Relaxed structures from a DFT study of MoOBr2 adsorbed on Si-terminated Mo5Si3(110)

They can include metastable forms and reference structures, such as a clean host or a free molecule. Learned potentials proposed many of the starting structures, and made any amorphous part.

A slab (Br2Mo31OSi24), relaxed in rev-vdW-DF2 with the first 21 atoms held:
58
Lattice="10.0396 0 0 -0.743 10.012 0 0 0 22.5" pbc="T T F"
Si 9.141 0.834 6
Si 7.344 2.503 6
Si 5.547 4.172 6
Si 3.75 5.84 6
Si 1.953 7.509 6
Si 0.156 9.178 6
Mo 6.842 0.161 7.01
Mo 1.4 1.508 7.01
Mo 3.248 3.498 7.01
Mo 7.846 4.845 7.01
Mo -0.346 6.835 7.01
Mo 4.251 8.183 7.01
Si 4.121 0.834 7.129
Si 0.527 4.172 7.129
Si 6.973 7.509 7.129
Mo 8.93 2.409 8.058
Mo 5.758 2.597 8.058
Mo 5.335 5.746 8.058
Mo 2.164 5.935 8.058
Mo 1.741 9.083 8.058
Mo 8.61 9.272 8.058
Si 0.781 0.831 9.382
Si 7.446 0.853 9.409
Mo 3.237 1.667 9.427
Mo 1.415 3.345 9.435
Si 3.897 4.15 9.405
Si 7.204 4.162 9.382
Mo -0.364 4.985 9.413
Mo 7.851 6.683 9.403
Si 0.274 7.492 9.367
Si 3.628 7.5 9.379
Mo 6.082 8.335 9.433
Mo 4.271 10.008 9.413
Mo 2.172 5.899 10.732
Mo 1.713 9.049 10.735
Mo 8.567 9.272 10.724
Mo 8.981 2.389 10.751
Mo 5.785 2.603 10.817
Mo 5.306 5.783 10.754
Si 4.09 0.741 11.663
Mo 7.853 4.885 11.713
Mo -0.354 6.838 11.718
Mo 6.833 0.064 11.835
Mo 1.41 1.515 11.796
Mo 3.172 3.531 11.832
Si 0.474 4.221 11.793
Si 7.015 7.461 11.788
Mo 4.253 8.158 11.806
Si 9.148 0.772 12.787
Si 5.594 4.318 12.838
Si 3.715 5.856 12.832
Si 1.91 7.475 12.77
Si 0.131 9.152 12.762
Si 7.539 2.672 12.874
Mo 5.121 1.979 13.498
Br 5.026 9.31 14.129
Br 2.608 2.376 14.162
O 6.882 2.201 14.344

A slab (Br2Mo31OSi24), relaxed in rev-vdW-DF2 with the first 21 atoms held:
58
Lattice="10.0396 0 0 -0.743 10.012 0 0 0 22.5" pbc="T T F"
Si 9.141 0.834 6
Si 7.344 2.503 6
Si 5.547 4.172 6
Si 3.75 5.84 6
Si 1.953 7.509 6
Si 0.156 9.178 6
Mo 6.842 0.161 7.01
Mo 1.4 1.508 7.01
Mo 3.248 3.498 7.01
Mo 7.846 4.845 7.01
Mo -0.346 6.835 7.01
Mo 4.251 8.183 7.01
Si 4.121 0.834 7.129
Si 0.527 4.172 7.129
Si 6.973 7.509 7.129
Mo 8.93 2.409 8.058
Mo 5.758 2.597 8.058
Mo 5.335 5.746 8.058
Mo 2.164 5.935 8.058
Mo 1.741 9.083 8.058
Mo 8.61 9.272 8.058
Mo 5.007 0.001 9.445
Si 0.766 0.835 9.378
Si 7.463 0.825 9.396
Mo 3.241 1.653 9.42
Mo 1.416 3.34 9.415
Si 3.871 4.176 9.373
Si 7.23 4.154 9.38
Mo -0.351 4.985 9.437
Mo 7.876 6.654 9.38
Si 0.269 7.508 9.411
Si 3.619 7.517 9.408
Mo 6.086 8.325 9.456
Mo 5.756 2.582 10.73
Mo 2.148 5.947 10.74
Mo 8.597 9.259 10.726
Mo 8.894 2.421 10.754
Mo 5.335 5.728 10.758
Mo 1.748 9.074 10.76
Mo 1.4 1.504 11.727
Mo 3.245 3.494 11.721
Si 7.072 7.321 11.651
Si 4.068 0.883 11.8
Si 0.585 4.113 11.782
Mo 7.861 4.775 11.817
Mo 6.818 0.184 11.853
Mo -0.333 6.773 11.896
Mo 4.264 8.175 11.869
Si 9.208 0.889 12.831
Si 7.303 2.474 12.844
Si 5.514 4.129 12.791
Si 3.75 5.804 12.773
Si 1.981 7.503 12.81
Si 0.168 9.226 12.854
O 5.633 8.848 13.222
Mo 7.871 8.628 13.525
Br 8.655 5.897 14.136
Br 7.544 9.02 15.933

A slab (Br2Mo31OSi24), relaxed in rev-vdW-DF2 with the first 21 atoms held:
58
Lattice="10.0396 0 0 -0.743 10.012 0 0 0 22.5" pbc="T T F"
Si 9.141 0.834 6
Si 7.344 2.503 6
Si 5.547 4.172 6
Si 3.75 5.84 6
Si 1.953 7.509 6
Si 0.156 9.178 6
Mo 6.842 0.161 7.01
Mo 1.4 1.508 7.01
Mo 3.248 3.498 7.01
Mo 7.846 4.845 7.01
Mo -0.346 6.835 7.01
Mo 4.251 8.183 7.01
Si 4.121 0.834 7.129
Si 0.527 4.172 7.129
Si 6.973 7.509 7.129
Mo 8.93 2.409 8.058
Mo 5.758 2.597 8.058
Mo 5.335 5.746 8.058
Mo 2.164 5.935 8.058
Mo 1.741 9.083 8.058
Mo 8.61 9.272 8.058
Mo 5.007 0.001 9.444
Si 0.758 0.833 9.373
Si 7.467 0.837 9.378
Mo 3.22 1.657 9.45
Mo 1.406 3.34 9.429
Si 3.869 4.151 9.418
Si 7.218 4.161 9.373
Mo -0.362 4.995 9.39
Mo 7.853 6.684 9.404
Si 0.277 7.511 9.373
Si 3.621 7.503 9.391
Mo 6.075 8.329 9.434
Mo 5.755 2.578 10.729
Mo 5.312 5.766 10.744
Mo 2.17 5.904 10.741
Mo 8.574 9.273 10.73
Mo 8.955 2.394 10.768
Mo 1.734 9.084 10.753
Si 0.454 4.242 11.746
Mo 7.867 4.855 11.701
Mo -0.342 6.838 11.711
Mo 6.846 0.096 11.78
Si 4.042 0.827 11.774
Mo 1.355 1.506 11.789
Si 7.025 7.447 11.778
Mo 4.258 8.173 11.838
Mo 3.238 3.448 11.933
Si 9.122 0.786 12.816
Si 5.657 4.247 12.809
Si 3.726 5.828 12.804
Si 1.926 7.491 12.773
Si 0.121 9.144 12.784
Si 7.423 2.559 12.866
Mo 5.167 2.012 13.751
Br 1.946 2.629 14.079
Br 5.135 9.351 14.124
O 4.866 2.253 15.411
